Relaxed structures from a DFT study of benzotriazole adsorbed on hydroxylated anatase TiO2(001), with 4.7 terminal OH per nm²

They can include metastable forms and reference structures, such as a clean host or a free molecule. Learned potentials proposed many of the starting structures, and made any amorphous part.

A slab (C6H17N3O78Ti36), relaxed in r2SCAN+rVV10 with the first 63 atoms held:
140
Lattice="11.3252 0 0 0 11.3252 0 0 0 33" pbc="T T F"
H 8.209 0.358 5
H 1.219 0.565 5.51
H 5.074 3.08 5.616
O 7.602 0.597 5.709
H 11.316 2.146 5.725
O 0.296 0.587 5.818
O 3.492 0.589 5.821
H 3.692 1.567 5.768
H 7.426 2.144 5.76
O 11.254 3.138 5.788
O 4.137 3.077 5.883
O 7.269 3.125 5.881
O 0.017 5.879 6.621
O 3.733 5.895 6.627
O 7.56 5.909 6.598
O 11.28 9.149 6.622
O 3.805 9.166 6.598
O 7.571 9.197 6.658
Ti 11.31 4.165 7.205
Ti 3.755 10.856 7.22
Ti 7.536 10.867 7.233
Ti 3.772 4.221 7.28
Ti 7.527 4.213 7.252
Ti 11.322 10.812 7.269
Ti -0.001 7.499 7.414
Ti 3.772 7.538 7.405
Ti 7.549 7.511 7.417
O 9.453 11.131 7.65
O 5.666 11.151 7.643
O 1.909 3.917 7.657
O 9.411 4.004 7.693
O 5.644 4.198 7.778
O 5.663 7.532 7.775
O 9.434 7.519 7.785
O 1.884 7.566 7.78
O 1.871 10.9 7.752
O 3.765 3.738 9.233
O 7.541 3.722 9.218
O 11.323 3.737 9.187
O 7.551 11.246 9.197
O 11.315 11.25 9.237
O 3.781 11.277 9.204
O 3.774 7.502 9.328
O 7.546 7.479 9.333
O 11.324 7.494 9.337
Ti 1.874 3.714 9.639
Ti 9.431 3.734 9.633
Ti 5.655 11.305 9.639
Ti 9.438 11.298 9.65
Ti 5.659 3.75 9.663
Ti 1.887 7.501 9.727
Ti 5.658 7.518 9.728
Ti 9.437 7.51 9.728
Ti 1.89 11.271 9.658
O 1.877 1.839 10.058
O 5.665 1.846 10.059
O 9.434 1.844 10.06
O 1.883 5.615 10.093
O 5.657 5.631 10.125
O 9.435 5.617 10.103
O 1.894 9.389 10.119
O 5.66 9.404 10.093
O 9.427 9.398 10.096
O 5.654 11.281 11.603
O 9.469 11.294 11.643
O 1.923 3.732 11.653
O 5.666 3.722 11.694
O 9.396 3.728 11.668
O 1.872 7.506 11.674
O 5.655 7.522 11.7
O 9.431 7.507 11.69
O 1.852 11.293 11.673
Ti 5.64 9.41 12.031
Ti 9.454 9.415 12.038
Ti 5.664 1.823 12.076
Ti 1.901 1.877 12.094
Ti 9.447 1.868 12.091
Ti 1.889 5.613 12.091
Ti 5.665 5.586 12.116
Ti 9.423 5.597 12.117
Ti 1.839 9.413 12.056
O 3.747 9.427 12.44
O 7.542 9.422 12.421
O 3.781 1.807 12.508
O 7.559 1.797 12.499
O 0.006 1.896 12.503
O 3.785 5.648 12.524
O 11.322 5.564 12.52
O 11.308 9.36 12.479
O 7.532 5.639 12.562
O 5.679 1.443 13.975
O 1.9 5.93 14.007
O 1.857 9.291 14.021
O 9.431 9.4 13.992
O 5.645 9.455 13.986
O 9.425 1.742 14.076
O 1.922 1.894 14.076
O 5.636 5.726 14.125
O 9.438 5.785 14.066
Ti 3.737 9.41 14.344
Ti 7.521 9.398 14.32
Ti 3.796 1.435 14.5
Ti 7.563 1.391 14.461
Ti 0.045 1.542 14.478
Ti 0.013 5.963 14.487
Ti 3.78 6.068 14.488
Ti 11.289 9.369 14.45
Ti 7.546 6.027 14.552
O 0.171 11.184 14.799
O 11.286 7.647 15.109
O 3.829 7.745 15.11
O 7.536 7.745 15.101
O 7.6 11.044 15.113
O 3.674 11.065 15.106
O 4.131 2.474 15.912
O 7.202 2.511 15.882
O 0.181 4.893 15.898
O 3.45 4.952 15.931
H 3.91 3.449 15.984
O 7.622 5.083 16.047
H 6.25 2.518 16.102
H 0.012 3.943 16.139
H 7.57 4.092 16.087
O 11.257 2.337 16.15
H 2.507 4.903 16.162
H 9.764 7.767 16.605
N 10.394 9.685 16.595
H 10.939 1.725 16.83
N 9.619 8.677 17.026
N 10.02 10.799 17.146
C 8.666 9.143 17.862
C 8.949 10.521 17.947
H 7.352 7.499 18.399
C 7.575 8.553 18.502
C 8.134 0.047 18.703
H 8.33 1.11 18.752
C 6.782 9.411 19.235
C 7.057 10.794 19.337
H 5.909 9.017 19.74
H 6.385 0.089 19.917

A slab (C6H17N3O78Ti36), relaxed in r2SCAN+rVV10 with the first 63 atoms held:
140
Lattice="11.3252 0 0 0 11.3252 0 0 0 33" pbc="T T F"
H 8.209 0.358 5
H 1.219 0.565 5.51
H 5.074 3.08 5.616
O 7.602 0.597 5.709
H 11.316 2.146 5.725
O 0.296 0.587 5.818
O 3.492 0.589 5.821
H 3.692 1.567 5.768
H 7.426 2.144 5.76
O 11.254 3.138 5.788
O 4.137 3.077 5.883
O 7.269 3.125 5.881
O 0.017 5.879 6.621
O 3.733 5.895 6.627
O 7.56 5.909 6.598
O 11.28 9.149 6.622
O 3.805 9.166 6.598
O 7.571 9.197 6.658
Ti 11.31 4.165 7.205
Ti 3.755 10.856 7.22
Ti 7.536 10.867 7.233
Ti 3.772 4.221 7.28
Ti 7.527 4.213 7.252
Ti 11.322 10.812 7.269
Ti -0.001 7.499 7.414
Ti 3.772 7.538 7.405
Ti 7.549 7.511 7.417
O 9.453 11.131 7.65
O 5.666 11.151 7.643
O 1.909 3.917 7.657
O 9.411 4.004 7.693
O 5.644 4.198 7.778
O 5.663 7.532 7.775
O 9.434 7.519 7.785
O 1.884 7.566 7.78
O 1.871 10.9 7.752
O 3.765 3.738 9.233
O 7.541 3.722 9.218
O 11.323 3.737 9.187
O 7.551 11.246 9.197
O 11.315 11.25 9.237
O 3.781 11.277 9.204
O 3.774 7.502 9.328
O 7.546 7.479 9.333
O 11.324 7.494 9.337
Ti 1.874 3.714 9.639
Ti 9.431 3.734 9.633
Ti 5.655 11.305 9.639
Ti 9.438 11.298 9.65
Ti 5.659 3.75 9.663
Ti 1.887 7.501 9.727
Ti 5.658 7.518 9.728
Ti 9.437 7.51 9.728
Ti 1.89 11.271 9.658
O 1.877 1.839 10.058
O 5.665 1.846 10.059
O 9.434 1.844 10.06
O 1.883 5.615 10.093
O 5.657 5.631 10.125
O 9.435 5.617 10.103
O 1.894 9.389 10.119
O 5.66 9.404 10.093
O 9.427 9.398 10.096
O 5.664 11.295 11.622
O 9.43 11.289 11.629
O 1.883 3.724 11.674
O 5.653 3.728 11.691
O 9.434 3.725 11.681
O 1.884 7.51 11.671
O 5.658 7.519 11.697
O 9.43 7.506 11.689
O 1.885 11.289 11.652
Ti 1.889 9.412 12.036
Ti 5.656 9.417 12.027
Ti 9.431 9.409 12.025
Ti 5.658 1.844 12.102
Ti 1.891 1.857 12.103
Ti 9.433 1.852 12.097
Ti 1.879 5.61 12.097
Ti 5.659 5.594 12.122
Ti 9.43 5.59 12.125
O 3.772 9.417 12.431
O 7.546 9.399 12.423
O 11.321 9.389 12.423
O -0.001 1.826 12.527
O 3.77 1.832 12.544
O 7.551 1.847 12.527
O 3.77 5.624 12.532
O 11.32 5.599 12.549
O 7.537 5.611 12.575
O 5.67 1.562 14.033
O 9.442 1.572 14.041
O 1.89 6.029 14.002
O 1.882 9.395 13.991
O 9.433 9.427 13.98
O 5.662 9.461 13.979
O 1.872 1.648 14.066
O 5.623 5.796 14.108
O 9.446 5.843 14.078
Ti 7.543 9.392 14.337
Ti 11.319 9.383 14.335
Ti 3.774 9.424 14.353
Ti 0.007 1.39 14.497
Ti 3.78 1.414 14.538
Ti 7.545 1.394 14.504
Ti 0.004 6.074 14.516
Ti 3.767 6.102 14.49
Ti 7.546 6.035 14.552
O 3.811 7.78 15.138
O 7.527 7.758 15.106
O 0.011 11.042 15.141
O 7.574 11.055 15.129
O 11.293 7.78 15.168
O 3.747 11.04 15.172
O 0.226 4.998 15.906
O 3.427 4.992 15.923
O 3.843 2.447 15.953
O 11.251 2.446 15.992
O 7.548 2.451 15.984
H 3.785 3.439 16.021
H 0.075 4.013 16.004
O 7.557 5.036 15.998
H 7.543 4.042 16.081
H 2.484 4.976 16.167
H 10.712 2.08 16.73
H 7.761 1.992 16.84
H 11.2 10.752 17.632
N 9.754 0.836 17.792
N 10.231 10.909 17.864
N 8.468 0.805 17.951
H 10.039 7.997 17.976
C 9.222 10.014 18.029
C 9.16 8.62 18.071
C 8.076 10.827 18.104
H 7.78 7.003 18.175
C 7.895 8.079 18.185
C 6.803 10.262 18.229
H 5.773 8.398 18.336
C 6.738 8.885 18.266
H 5.918 10.884 18.263

A slab (C6H17N3O78Ti36), relaxed in r2SCAN+rVV10 with the first 63 atoms held:
140
Lattice="11.3252 0 0 0 11.3252 0 0 0 33" pbc="T T F"
H 8.209 0.358 5
H 1.219 0.565 5.51
H 5.074 3.08 5.616
O 7.602 0.597 5.709
H 11.316 2.146 5.725
O 0.296 0.587 5.818
O 3.492 0.589 5.821
H 3.692 1.567 5.768
H 7.426 2.144 5.76
O 11.254 3.138 5.788
O 4.137 3.077 5.883
O 7.269 3.125 5.881
O 0.017 5.879 6.621
O 3.733 5.895 6.627
O 7.56 5.909 6.598
O 11.28 9.149 6.622
O 3.805 9.166 6.598
O 7.571 9.197 6.658
Ti 11.31 4.165 7.205
Ti 3.755 10.856 7.22
Ti 7.536 10.867 7.233
Ti 3.772 4.221 7.28
Ti 7.527 4.213 7.252
Ti 11.322 10.812 7.269
Ti -0.001 7.499 7.414
Ti 3.772 7.538 7.405
Ti 7.549 7.511 7.417
O 9.453 11.131 7.65
O 5.666 11.151 7.643
O 1.909 3.917 7.657
O 9.411 4.004 7.693
O 5.644 4.198 7.778
O 5.663 7.532 7.775
O 9.434 7.519 7.785
O 1.884 7.566 7.78
O 1.871 10.9 7.752
O 3.765 3.738 9.233
O 7.541 3.722 9.218
O 11.323 3.737 9.187
O 7.551 11.246 9.197
O 11.315 11.25 9.237
O 3.781 11.277 9.204
O 3.774 7.502 9.328
O 7.546 7.479 9.333
O 11.324 7.494 9.337
Ti 1.874 3.714 9.639
Ti 9.431 3.734 9.633
Ti 5.655 11.305 9.639
Ti 9.438 11.298 9.65
Ti 5.659 3.75 9.663
Ti 1.887 7.501 9.727
Ti 5.658 7.518 9.728
Ti 9.437 7.51 9.728
Ti 1.89 11.271 9.658
O 1.877 1.839 10.058
O 5.665 1.846 10.059
O 9.434 1.844 10.06
O 1.883 5.615 10.093
O 5.657 5.631 10.125
O 9.435 5.617 10.103
O 1.894 9.389 10.119
O 5.66 9.404 10.093
O 9.427 9.398 10.096
O 5.649 11.289 11.618
O 9.45 11.294 11.636
O 1.874 3.722 11.671
O 5.681 3.724 11.689
O 9.418 3.725 11.678
O 1.881 7.509 11.672
O 5.663 7.516 11.698
O 9.438 7.51 11.688
O 1.879 11.289 11.655
Ti 1.881 9.41 12.038
Ti 5.663 9.412 12.029
Ti 9.439 9.415 12.029
Ti 5.658 1.84 12.086
Ti 1.879 1.857 12.105
Ti 9.435 1.865 12.093
Ti 1.875 5.607 12.097
Ti 5.675 5.592 12.123
Ti 9.435 5.602 12.126
O -0.001 9.381 12.438
O 3.77 9.397 12.43
O 7.551 9.405 12.42
O 3.769 1.836 12.517
O 7.553 1.791 12.512
O 11.311 1.829 12.54
O 3.78 5.609 12.524
O 11.321 5.594 12.542
O 7.545 5.63 12.573
O 5.665 1.574 14.015
O 1.893 6.004 13.996
O 1.887 9.406 13.999
O 9.436 9.443 13.982
O 5.662 9.46 13.975
O 1.889 1.688 14.065
O 9.414 1.715 14.09
O 5.639 5.756 14.115
O 9.452 5.863 14.07
Ti 3.772 9.402 14.338
Ti 7.549 9.407 14.339
Ti 11.322 9.404 14.356
Ti 3.782 1.424 14.496
Ti 7.553 1.408 14.49
Ti 11.315 1.445 14.526
Ti 0.009 6.081 14.521
Ti 3.777 6.058 14.47
Ti 7.56 6.057 14.562
O 3.829 7.742 15.079
O 7.523 7.778 15.123
O 0.017 11.094 15.096
O 3.764 11.072 15.097
O 7.551 11.066 15.121
O 11.302 7.786 15.15
O 7.286 2.506 15.947
O 3.42 4.927 15.897
O 0.223 5.013 15.914
O 3.913 2.384 16.025
O 0.013 2.47 16.025
H 0.088 4.025 16.035
O 7.621 5.068 16.008
H 3.785 3.374 16.05
H 7.604 4.076 16.075
H 2.475 4.946 16.134
H 6.38 2.478 16.293
H 0.332 1.999 16.854
H 2.995 1.237 17.349
N 2.356 0.534 17.72
H 4.642 10.054 17.655
N 1.05 0.849 17.885
C 3.648 9.687 17.876
C 2.539 10.533 17.925
H 4.227 7.647 18.079
C 3.404 8.349 18.124
C 1.248 10.062 18.235
N 0.376 11.119 18.199
C 2.112 7.863 18.412
C 1.021 8.703 18.48
H 1.979 6.801 18.582
H 0.026 8.337 18.698

A slab (C6H17N3O78Ti36), relaxed in r2SCAN+rVV10 with the first 63 atoms held:
140
Lattice="11.3252 0 0 0 11.3252 0 0 0 33" pbc="T T F"
H 8.209 0.358 5
H 1.219 0.565 5.51
H 5.074 3.08 5.616
O 7.602 0.597 5.709
H 11.316 2.146 5.725
O 0.296 0.587 5.818
O 3.492 0.589 5.821
H 3.692 1.567 5.768
H 7.426 2.144 5.76
O 11.254 3.138 5.788
O 4.137 3.077 5.883
O 7.269 3.125 5.881
O 0.017 5.879 6.621
O 3.733 5.895 6.627
O 7.56 5.909 6.598
O 11.28 9.149 6.622
O 3.805 9.166 6.598
O 7.571 9.197 6.658
Ti 11.31 4.165 7.205
Ti 3.755 10.856 7.22
Ti 7.536 10.867 7.233
Ti 3.772 4.221 7.28
Ti 7.527 4.213 7.252
Ti 11.322 10.812 7.269
Ti -0.001 7.499 7.414
Ti 3.772 7.538 7.405
Ti 7.549 7.511 7.417
O 9.453 11.131 7.65
O 5.666 11.151 7.643
O 1.909 3.917 7.657
O 9.411 4.004 7.693
O 5.644 4.198 7.778
O 5.663 7.532 7.775
O 9.434 7.519 7.785
O 1.884 7.566 7.78
O 1.871 10.9 7.752
O 3.765 3.738 9.233
O 7.541 3.722 9.218
O 11.323 3.737 9.187
O 7.551 11.246 9.197
O 11.315 11.25 9.237
O 3.781 11.277 9.204
O 3.774 7.502 9.328
O 7.546 7.479 9.333
O 11.324 7.494 9.337
Ti 1.874 3.714 9.639
Ti 9.431 3.734 9.633
Ti 5.655 11.305 9.639
Ti 9.438 11.298 9.65
Ti 5.659 3.75 9.663
Ti 1.887 7.501 9.727
Ti 5.658 7.518 9.728
Ti 9.437 7.51 9.728
Ti 1.89 11.271 9.658
O 1.877 1.839 10.058
O 5.665 1.846 10.059
O 9.434 1.844 10.06
O 1.883 5.615 10.093
O 5.657 5.631 10.125
O 9.435 5.617 10.103
O 1.894 9.389 10.119
O 5.66 9.404 10.093
O 9.427 9.398 10.096
O 5.638 11.282 11.606
O 1.903 3.725 11.664
O 5.671 3.722 11.695
O 9.372 3.734 11.658
O 1.876 7.508 11.673
O 5.668 7.52 11.7
O 9.44 7.504 11.686
O 1.859 11.291 11.661
O 9.473 11.294 11.654
Ti 1.862 9.412 12.048
Ti 5.674 9.41 12.031
Ti 9.476 9.415 12.047
Ti 5.645 1.825 12.08
Ti 1.875 1.861 12.103
Ti 9.418 1.883 12.08
Ti 1.878 5.607 12.087
Ti 5.671 5.587 12.118
Ti 9.415 5.605 12.118
O 3.773 9.41 12.433
O 7.567 9.425 12.428
O 3.761 1.826 12.523
O 7.539 1.77 12.489
O 11.3 1.897 12.501
O 3.781 5.637 12.517
O 11.311 5.559 12.524
O 0.009 9.361 12.479
O 7.532 5.647 12.575
O 5.66 1.467 13.985
O 1.891 5.97 13.986
O 9.455 9.295 14.002
O 1.883 9.388 14.01
O 5.675 9.459 13.984
O 1.875 1.722 14.067
O 9.381 1.91 14.08
O 5.626 5.733 14.125
O 9.438 5.789 14.078
Ti 3.797 9.409 14.33
Ti 7.579 9.39 14.336
Ti 3.769 1.409 14.5
Ti 7.544 1.418 14.467
Ti 11.275 1.54 14.473
Ti 11.319 5.974 14.49
Ti 3.773 6.063 14.466
Ti 0.023 9.372 14.451
Ti 7.545 6.036 14.574
O 11.12 11.185 14.796
O 3.807 7.745 15.104
O 11.313 7.654 15.122
O 7.502 7.751 15.127
O 3.729 11.043 15.131
O 7.655 11.067 15.08
O 4.024 2.457 15.924
O 7.152 2.5 15.909
O 0.289 4.899 15.887
O 3.375 4.956 15.906
H 3.832 3.437 15.979
H 2.411 4.866 16.036
O 7.589 5.051 16.031
O 0.028 2.347 16.143
H 6.205 2.499 16.137
H 0.148 3.941 16.123
H 7.523 4.06 16.079
H 1.531 7.786 16.628
N 0.907 9.704 16.596
H 0.329 1.733 16.829
N 1.684 8.7 17.035
N 1.283 10.823 17.133
C 2.639 9.176 17.865
C 2.356 10.556 17.934
H 3.96 7.543 18.423
C 3.733 8.597 18.509
C 3.174 0.092 18.673
H 2.98 1.156 18.703
C 4.529 9.466 19.227
C 4.255 10.85 19.31
H 5.405 9.079 19.733
H 4.93 0.154 19.876
